Relaxed structures: Pa-3 PtAs2(110) on Fm-3m Mg2Sn(110)

2 cells of PtAs2(110) on 3 of Mg2Sn(110), with [1-10] along [1-1-2]; the film is strained by −2.7% and −2.7% in the plane and +2.3% along its normal. The learned potential PET-MAD placed the film on the substrate, for up to three pairs of terminations. DFT then relaxed up to 6 Å on each side of the interface, with the rest of the substrate held and the rest of the film rigid, and the same atoms of each slab alone.

The interface (88 As, 60 Mg, 44 Pt and 30 Sn atoms), relaxed in r2SCAN+rVV10:
222
Lattice="4.7641 6.7374 0 -9.5282 6.7374 0 0 0 60.48" pbc="T T F"
Sn -2.38 3.37 7.012
Sn -7.144 10.107 7.012
Sn -2.38 10.107 7.012
Mg 0.003 1.825 7.297
Mg -4.761 4.908 7.298
Mg 0.003 4.908 7.298
Mg -4.761 8.563 7.297
Mg 0.003 8.563 7.297
Mg -4.761 11.646 7.298
Sn -0.001 0 9.508
Mg -2.381 1.732 9.481
Mg -2.379 5.004 9.478
Mg 2.385 5.004 9.478
Sn -4.766 6.738 9.508
Sn -0.001 6.738 9.508
Mg -7.146 8.47 9.481
Mg -2.381 8.47 9.481
Mg -2.379 11.741 9.478
Mg 0 1.684 11.904
Sn -2.382 3.369 11.904
Sn 2.382 3.369 11.904
Mg -4.764 5.053 11.904
Mg 0 5.053 11.904
Mg -4.764 8.422 11.904
Mg 0 8.422 11.904
Sn -2.382 10.106 11.904
Mg -4.764 11.79 11.904
Sn 0 0 14.286
Mg -2.382 1.684 14.286
Mg -7.146 5.053 14.286
Mg -2.382 5.053 14.286
Mg 2.382 5.053 14.286
Sn -4.764 6.737 14.286
Sn 0 6.737 14.286
Mg -7.146 8.422 14.286
Mg -2.382 8.422 14.286
Mg 0 1.684 16.668
Sn -2.382 3.369 16.668
Sn 2.382 3.369 16.668
Mg -4.764 5.053 16.668
Mg 0 5.053 16.668
Mg -4.764 8.422 16.668
Mg 0 8.422 16.668
Sn -2.382 10.106 16.668
Mg -4.764 11.79 16.668
Sn 0 0 19.05
Mg -2.382 1.684 19.05
Mg -7.146 5.053 19.05
Mg -2.382 5.053 19.05
Mg 2.382 5.053 19.05
Sn -4.764 6.737 19.05
Sn 0 6.737 19.05
Mg -7.146 8.422 19.05
Mg -2.382 8.422 19.05
Mg 0 1.684 21.432
Sn -2.382 3.369 21.432
Sn 2.382 3.369 21.432
Mg -4.764 5.053 21.432
Mg 0 5.053 21.432
Mg -4.764 8.422 21.432
Mg 0 8.422 21.432
Sn -2.382 10.106 21.432
Mg -4.764 11.79 21.432
Sn 0 0 23.814
Mg -2.382 1.684 23.814
Mg -7.146 5.053 23.814
Mg -2.382 5.053 23.814
Mg 2.382 5.053 23.814
Sn -4.764 6.737 23.814
Sn 0 6.737 23.814
Mg -7.146 8.422 23.814
Mg -2.382 8.422 23.814
Mg -0.004 4.894 25.976
Mg -0.025 8.568 26.014
Sn -2.351 3.232 26.149
Mg -4.651 8.539 26.058
Sn -2.334 10.228 26.081
Mg -4.696 5.115 26.335
Mg -4.785 11.831 26.295
Sn -7.095 10.02 26.358
Mg 0.083 1.572 26.571
Sn -0.391 6.803 28.107
Sn -3.51 7.326 28.454
Mg -2.228 4.626 28.557
Mg 2.251 8.021 28.658
Mg -2.631 10.797 28.741
Mg 1.085 4.436 28.777
Mg -6.189 8.77 29
Sn -4.56 12.816 29.182
As -0.371 2.404 29.601
As -5.235 5.521 29.588
Mg 0.076 9.478 29.857
Pt -7.078 6.841 30.63
Pt 0.268 6.866 30.724
Pt -2.263 3.395 30.794
As 2.583 3.948 30.831
As 2.705 6.323 30.835
Pt -4.575 10.203 30.777
As -2.176 7.265 30.862
As -2.234 9.624 30.952
As 0.694 1.434 31.649
As -4.079 4.74 31.694
As -0.431 4.714 31.92
As -5.24 8.057 31.898
As 0.298 8.08 32.946
As -2.252 2.208 33.007
Pt 1.396 3.446 32.962
As -7.028 5.577 32.95
Pt -3.398 6.777 32.963
Pt 3.778 6.846 32.987
Pt -1.019 10.18 33
As -4.488 11.472 32.959
As -1.543 5.496 33.938
As -6.311 8.864 33.926
As 2.034 5.526 34.135
As -2.755 8.863 34.146
As 0.174 0.571 35.127
As 0.23 2.947 35.125
Pt -2.185 3.441 35.143
As -4.598 3.933 35.128
As -4.546 6.308 35.138
Pt -6.952 6.809 35.129
Pt 0.186 6.81 35.119
Pt -4.58 10.176 35.117
As 3.116 4.739 36.118
As -1.648 8.108 36.118
As 1.931 8.108 36.288
As -2.833 11.477 36.288
Pt 1.385 3.434 37.288
As -2.104 4.686 37.283
As 0.114 5.551 37.291
Pt -3.379 6.803 37.288
Pt 3.768 6.803 37.291
As -6.868 8.055 37.283
As -4.65 8.919 37.291
Pt -0.995 10.171 37.291
As 0.846 8.864 38.286
As -3.918 12.233 38.286
As -0.348 2.133 38.458
As -5.112 5.502 38.458
Pt -2.189 3.436 39.457
As 2.538 3.931 39.453
As 2.618 6.298 39.463
Pt -6.953 6.804 39.457
Pt 0.197 6.802 39.455
As -2.226 7.3 39.453
As -2.146 9.667 39.463
Pt -4.567 10.171 39.455
As 0.734 1.37 40.456
As -4.03 4.739 40.456
As -0.451 4.739 40.626
As -5.215 8.108 40.626
As -2.268 2.182 41.629
Pt 1.387 3.434 41.629
As -7.032 5.551 41.629
Pt -3.378 6.803 41.629
Pt 3.767 6.803 41.626
As 0.278 8.055 41.621
Pt -0.997 10.171 41.626
As -4.486 11.423 41.621
As -1.536 5.495 42.624
As -6.3 8.864 42.624
As 2.034 5.502 42.796
As -2.73 8.871 42.796
As 0.156 0.562 43.791
As 0.236 2.929 43.801
Pt -2.185 3.433 43.793
As -4.609 3.931 43.791
As -4.528 6.298 43.801
Pt -6.949 6.802 43.793
Pt 0.193 6.804 43.795
Pt -4.571 10.173 43.795
As 3.116 4.739 44.794
As -1.648 8.108 44.794
As 1.931 8.108 44.964
As -2.833 11.477 44.964
Pt 1.385 3.434 45.964
As -2.104 4.686 45.959
As 0.114 5.551 45.967
Pt -3.379 6.803 45.964
Pt 3.768 6.803 45.967
As -6.868 8.055 45.959
As -4.65 8.919 45.967
Pt -0.995 10.171 45.967
As 0.846 8.864 46.962
As -3.918 12.233 46.962
As -0.348 2.133 47.134
As -5.112 5.502 47.134
Pt -2.174 3.448 48.137
As 2.583 6.265 48.103
Pt -6.938 6.817 48.137
Pt 0.182 6.776 48.112
As -2.181 9.633 48.103
Pt -4.582 10.145 48.112
As 2.519 3.896 48.156
As -2.245 7.264 48.156
As 0.756 1.391 49.127
As -4.008 4.76 49.127
As -0.453 4.744 49.402
As -5.217 8.113 49.402
Pt 3.756 6.797 50.192
As 0.272 8.1 50.183
Pt -1.008 10.166 50.192
As -4.492 11.469 50.183
As -2.25 2.135 50.269
As -7.014 5.504 50.269
Pt 1.382 3.419 50.41
Pt -3.382 6.787 50.41
As -1.52 5.552 51.482
As -6.284 8.921 51.482
As 2.037 5.569 51.603
As -2.727 8.938 51.603
Pt -2.159 3.347 52.321
Pt -6.923 6.716 52.321
Pt 0.208 7.055 52.34
Pt -4.556 10.424 52.34
As 0.18 0.438 52.367
As -4.584 3.807 52.367
As 0.199 2.896 52.638
As -4.566 6.264 52.638
As 3.617 5.377 53.506
As -1.147 8.745 53.506

The strained slab of Pa-3 PtAs2(110) alone (88 As and 44 Pt atoms), relaxed in r2SCAN+rVV10:
132
Lattice="4.7641 6.7374 0 -9.5282 6.7374 0 0 0 38.4" pbc="T T F"
As -0.737 1.456 7.322
As -5.501 4.825 7.322
As 2.675 3.921 8.232
As -2.089 7.289 8.232
As 2.667 6.399 8.448
As -2.097 9.768 8.448
Pt -2.173 3.148 8.524
Pt -6.937 6.517 8.524
Pt 0.261 6.845 8.563
Pt -4.503 10.214 8.563
As 0.767 1.269 9.276
As -3.997 4.638 9.276
As -0.401 4.636 9.339
As -5.165 8.005 9.339
Pt 1.439 3.423 10.434
Pt -3.325 6.792 10.434
Pt 3.787 6.801 10.626
As 0.261 8.092 10.57
Pt -0.977 10.17 10.626
As -4.503 11.461 10.57
As -2.265 2.113 10.658
As -7.029 5.482 10.658
As -1.493 5.459 11.41
As -6.257 8.828 11.41
As 2.037 5.458 11.697
As -2.727 8.827 11.697
As 0.202 0.57 12.737
As 0.277 2.943 12.671
Pt -2.151 3.438 12.711
As -4.562 3.939 12.737
As -4.487 6.312 12.671
Pt -6.915 6.806 12.711
Pt 0.206 6.761 12.69
Pt -4.558 10.13 12.69
As 3.141 4.713 13.692
As -1.623 8.082 13.692
As 1.956 8.082 13.862
As -2.808 11.451 13.862
Pt 1.41 3.408 14.862
As -2.079 4.66 14.857
As 0.139 5.525 14.865
Pt -3.354 6.777 14.862
Pt 3.793 6.777 14.865
As -6.843 8.029 14.857
As -4.625 8.893 14.865
Pt -0.971 10.146 14.865
As 0.871 8.838 15.86
As -3.893 12.207 15.86
As -0.323 2.107 16.032
As -5.087 5.476 16.032
Pt -2.164 3.41 17.031
As 2.563 3.905 17.027
As 2.643 6.272 17.037
Pt -6.928 6.779 17.031
Pt 0.222 6.776 17.029
As -2.201 7.274 17.027
As -2.121 9.641 17.037
Pt -4.542 10.145 17.029
As 0.759 1.344 18.03
As -4.005 4.713 18.03
As -0.426 4.713 18.2
As -5.19 8.082 18.2
As -2.243 2.156 19.203
Pt 1.411 3.408 19.203
As -7.007 5.525 19.203
Pt -3.353 6.777 19.203
Pt 3.792 6.777 19.2
As 0.303 8.029 19.195
Pt -0.972 10.146 19.2
As -4.461 11.398 19.195
As -1.511 5.47 20.198
As -6.275 8.838 20.198
As 2.059 5.476 20.37
As -2.705 8.845 20.37
As 0.18 0.536 21.365
As 0.261 2.904 21.375
Pt -2.16 3.408 21.367
As -4.584 3.905 21.365
As -4.503 6.272 21.375
Pt -6.924 6.776 21.367
Pt 0.218 6.779 21.369
Pt -4.546 10.147 21.369
As 3.141 4.713 22.368
As -1.623 8.082 22.368
As 1.956 8.082 22.538
As -2.808 11.451 22.538
Pt 1.41 3.408 23.538
As -2.079 4.66 23.533
As 0.139 5.525 23.541
Pt -3.354 6.777 23.538
Pt 3.793 6.777 23.541
As -6.843 8.029 23.533
As -4.625 8.893 23.541
Pt -0.971 10.146 23.541
As 0.871 8.838 24.536
As -3.893 12.207 24.536
As -0.323 2.107 24.709
As -5.087 5.476 24.709
Pt -2.149 3.422 25.711
As 2.544 3.87 25.73
As 2.608 6.239 25.677
Pt -6.913 6.791 25.711
Pt 0.207 6.751 25.686
As -2.22 7.239 25.73
As -2.156 9.607 25.677
Pt -4.557 10.119 25.686
As 0.781 1.365 26.701
As -3.983 4.734 26.701
As -0.428 4.718 26.977
As -5.192 8.087 26.977
As -2.225 2.109 27.843
As -6.989 5.478 27.843
Pt 3.781 6.771 27.766
As 0.297 8.074 27.757
Pt -0.983 10.14 27.766
As -4.468 11.443 27.757
Pt 1.407 3.393 27.984
Pt -3.357 6.762 27.984
As -1.495 5.526 29.056
As -6.259 8.895 29.056
As 2.062 5.543 29.177
As -2.702 8.912 29.177
As 0.205 0.412 29.941
Pt -2.134 3.321 29.895
As -4.559 3.781 29.941
Pt -6.899 6.69 29.895
Pt 0.233 7.029 29.914
Pt -4.531 10.398 29.914
As 0.223 2.87 30.212
As -4.541 6.238 30.212
As 3.642 5.351 31.081
As -1.122 8.72 31.081
